Relaxed structures from a DFT study of these cases:
- the reaction Sn* + F* + HI(g) → SnI* + HF(g) at a top Sn atom (originally bonded to 6 F) on SnF4(001)
- the reaction SnI* + 3 F* → Sn vacancy + SnF3I(g) at a top Sn atom (originally bonded to 6 F) on SnF4(001)
- the reaction Sn* + 4 F* → Sn vacancy + SnF4(g) at a top Sn atom (originally bonded to 6 F) on SnF4(001)
- the reaction Sn* + 4 F* + HI(g) → Sn vacancy + SnF3I(g) + HF(g) at a top Sn atom (originally bonded to 6 F) on SnF4(001)
- the etch reaction SnF4(s) + HI(g) → SnF3I(g) + HF(g) of bulk SnF4 (I4/mmm)
- the reaction Sn* + F* + SiI4(g) → SnI* + SiFI3(g) at a top Sn atom (originally bonded to 6 F) on SnF4(001)
- the reaction Sn* + 4 F* + SiI4(g) → Sn vacancy + SnF3I(g) + SiFI3(g) at a top Sn atom (originally bonded to 6 F) on SnF4(001)
- a top Sn atom (originally bonded to 6 F) carrying 1 I (the surface has 1 F fewer) on SnF4(001)

They can include metastable forms and reference structures, such as a clean host or a free molecule. Learned potentials proposed many of the starting structures, and made any amorphous part.

A slab (119 F, 1 I and 30 Sn atoms), relaxed in r2SCAN+rVV10 with the first 40 atoms held:
150
Lattice="12.8433 0 0 0.0001 12.8432 0 0 0 30" pbc="T T F"
F 6.421 -0.001 6
F 2.568 1.284 6
F 11.558 2.568 6
F 7.705 3.852 6
F 3.853 5.136 6
F 0 6.421 6
F 8.99 7.705 6
F 5.137 8.99 6
F 1.284 10.274 6
F 10.274 11.558 6
Sn 6.421 -0.001 7.871
F 4.495 0.642 7.851
F 10.916 0.641 7.852
Sn 2.568 1.284 7.872
F 0.641 1.926 7.852
F 7.064 1.926 7.851
Sn 11.558 2.568 7.872
F 3.21 3.21 7.852
F 9.632 3.211 7.852
Sn 7.705 3.852 7.872
F 5.779 4.495 7.852
F 12.201 4.494 7.852
Sn 3.852 5.137 7.872
F 1.926 5.779 7.852
F 8.348 5.779 7.852
Sn -0.001 6.421 7.871
F 4.495 7.063 7.851
F 10.916 7.063 7.852
Sn 8.99 7.705 7.872
F 0.642 8.347 7.852
F 7.063 8.348 7.852
Sn 5.137 8.989 7.872
F 3.21 9.632 7.852
F 9.633 9.632 7.852
Sn 1.284 10.274 7.872
F 5.779 10.916 7.852
F 12.201 10.916 7.852
Sn 10.274 11.558 7.872
F 1.927 12.2 7.852
F 8.348 12.2 7.852
F -0.001 -0.001 9.81
F 6.421 0 9.761
F 2.57 1.283 9.761
F 8.981 1.28 9.822
F 5.141 2.559 9.822
F 11.556 2.568 9.761
F 1.282 3.853 9.81
F 7.705 3.85 9.761
F 3.853 5.134 9.761
F 10.274 5.138 9.811
F -0.001 6.421 9.761
F 6.421 6.421 9.81
F 2.568 7.704 9.81
F 8.99 7.708 9.761
F 5.137 8.992 9.761
F 11.56 8.99 9.811
F 1.286 10.274 9.761
F 7.701 10.283 9.822
F 3.862 11.562 9.822
F 10.272 11.559 9.761
Sn -0.001 0 11.7
F 4.504 0.638 11.73
F 10.917 0.64 11.698
Sn 8.99 1.285 11.712
F 0.635 1.928 11.697
F 7.06 1.918 11.729
Sn 5.136 2.568 11.712
F 3.208 3.209 11.699
F 9.632 3.213 11.699
Sn 1.283 3.852 11.7
F 5.781 4.495 11.698
F 12.2 4.497 11.701
Sn 10.274 5.138 11.701
F 1.924 5.779 11.701
F 8.35 5.785 11.698
Sn 6.421 6.421 11.7
F 4.493 7.057 11.698
F 10.918 7.064 11.701
Sn 2.569 7.705 11.7
F 0.642 8.345 11.701
F 7.063 8.347 11.698
Sn 11.56 8.99 11.701
F 3.211 9.629 11.699
F 9.635 9.633 11.699
Sn 7.706 10.274 11.712
F 5.782 10.925 11.73
F 12.207 10.914 11.698
Sn 3.853 11.558 11.711
F 1.926 12.203 11.698
F 8.339 12.204 11.729
F 0 0 13.591
F 2.536 1.293 13.63
F 9.018 1.299 13.6
F 5.122 2.596 13.6
F 11.566 2.574 13.642
F 1.282 3.857 13.591
F 7.714 3.884 13.63
F 3.847 5.143 13.641
F 10.279 5.139 13.592
F 6.422 6.421 13.591
F 12.841 6.421 13.647
F 2.564 7.703 13.591
F 8.997 7.698 13.642
F 5.129 8.958 13.629
F 11.561 8.986 13.591
F 7.72 10.246 13.6
F 1.276 10.269 13.641
F 3.825 11.544 13.6
F 10.305 11.551 13.631
F 6.422 0 13.77
F 4.465 0.645 15.522
Sn 2.556 1.284 15.52
F 7.066 1.956 15.525
Sn 11.552 2.572 15.531
Sn 7.705 3.865 15.52
Sn 3.848 5.131 15.529
Sn -0.001 6.421 15.535
Sn 8.994 7.712 15.531
Sn 5.137 8.978 15.519
Sn 1.29 10.27 15.529
F 5.777 10.886 15.522
Sn 10.286 11.559 15.521
F 8.377 12.199 15.526
F 10.938 0.639 15.554
F 0.637 1.94 15.57
F 3.201 3.21 15.553
F 9.631 3.219 15.553
F 5.782 4.516 15.554
F 12.197 4.497 15.563
F 1.923 5.774 15.56
F 8.362 5.783 15.569
F 4.482 7.058 15.568
F 10.919 7.068 15.564
F 0.647 8.345 15.561
F 7.061 8.328 15.552
F 3.211 9.624 15.551
F 9.642 9.632 15.554
F 12.206 10.904 15.568
F 1.906 12.203 15.554
Sn 6.421 0 15.665
F 2.573 1.277 17.396
F 11.538 2.569 17.405
F 7.697 3.85 17.397
F 3.852 5.118 17.403
F 0 6.421 17.408
F 8.987 7.724 17.405
F 5.143 8.993 17.395
F 1.302 10.274 17.403
F 10.271 11.565 17.398
I 6.418 12.841 18.282

A molecule (3 F, 1 I and 1 Sn atoms), relaxed in r2SCAN+rVV10:
5
pbc="F F F"
Sn 0.01 0.055 -0.044
F -1.449 0.366 -1.21
F 0.288 1.699 0.855
F 1.515 -0.155 -1.174
I -0.364 -1.965 1.573
